Relaxed structures from a DFT study of gaseous GeMe3(SMe); name: (methanethiolato)trimethylgermane

They can include metastable forms and fragments. An ion may have rearranged or come apart. Learned potentials proposed many of the starting structures.

The neutral form of GeMe3(SMe) (4 C, 1 Ge, 12 H and 1 S atoms, singlet), relaxed in ωB97X-D3(BJ):
18
pbc="F F F"
Ge 0.012 -0.027 0.504
C -0.372 -0.091 2.41
H 0.561 -0.214 2.982
H -0.862 0.838 2.735
H -1.036 -0.937 2.639
C 1.153 1.491 0.062
H 0.678 2.431 0.379
H 2.124 1.395 0.573
H 1.34 1.541 -1.021
C 0.837 -1.683 -0.111
H 1.8 -1.837 0.4
H 1.026 -1.652 -1.194
H 0.181 -2.54 0.105
C -1.436 0.258 -2.218
S -1.961 0.222 -0.484
H -0.943 -0.68 -2.509
H -2.338 0.381 -2.834
H -0.763 1.103 -2.418

The cation of GeMe3(SMe) (4 C, 1 Ge, 12 H and 1 S atoms, charge +1, doublet), relaxed in ωB97X-D3(BJ):
18
pbc="F F F"
Ge 0.298 -0.542 -0.146
C -1.468 -1.311 -0.301
H -1.431 -2.319 0.141
H -1.772 -1.409 -1.353
H -2.22 -0.727 0.248
C 0.835 -0.032 1.638
H 0.023 0.47 2.182
H 1.727 0.609 1.622
H 1.089 -0.954 2.185
C 1.661 -1.306 -1.272
H 1.887 -2.321 -0.907
H 1.317 -1.384 -2.313
H 2.587 -0.714 -1.235
C -0.995 2.456 -0.013
S -0.033 1.558 -1.206
H -0.305 2.767 0.792
H -1.772 1.813 0.425
H -1.429 3.346 -0.487

The neutral form of GeMe2(SMe) (3 C, 1 Ge, 9 H and 1 S atoms, doublet), relaxed in ωB97X-D3(BJ):
14
pbc="F F F"
Ge -0.261 -0.818 -0.147
C -0.09 -1.429 -2.001
H -1.041 -1.854 -2.354
H 0.178 -0.575 -2.643
H 0.693 -2.196 -2.086
C -1.503 0.702 -0.037
H -1.116 1.526 -0.657
H -1.618 1.055 0.997
H -2.491 0.402 -0.417
C 1.409 0.701 1.985
S 1.773 -0.158 0.432
H 2.367 1.032 2.409
H 0.777 1.583 1.815
H 0.921 0.031 2.706

The cation of GeMe2(SMe) (3 C, 1 Ge, 9 H and 1 S atoms, charge +1, singlet), relaxed in ωB97X-D3(BJ):
14
pbc="F F F"
Ge -0.028 -0.371 -0.527
C -0.037 -1.493 -2.07
H -0.882 -2.197 -1.995
H -0.192 -0.869 -2.965
H 0.906 -2.048 -2.158
C -1.481 0.763 -0.018
H -1.14 1.811 -0.012
H -1.811 0.504 1
H -2.318 0.65 -0.72
C 1.348 0.749 1.995
S 1.716 -0.42 0.652
H 2.244 0.754 2.629
H 1.182 1.759 1.601
H 0.491 0.408 2.588

The anion of GeMe2(SMe) (3 C, 1 Ge, 9 H and 1 S atoms, charge -1, singlet), relaxed in ωB97X-D3(BJ):
14
pbc="F F F"
Ge 0.753 1.478 0.004
C 1.871 -0.209 -0.189
H 2.469 -0.13 -1.115
H 2.57 -0.306 0.659
H 1.268 -1.132 -0.255
C -0.596 0.994 -1.438
H -0.131 1.167 -2.426
H -0.92 -0.06 -1.397
H -1.488 1.64 -1.367
C -1.206 -0.803 1.469
S -0.517 0.823 1.87
H -1.751 -1.191 2.346
H -1.91 -0.747 0.625
H -0.414 -1.524 1.213
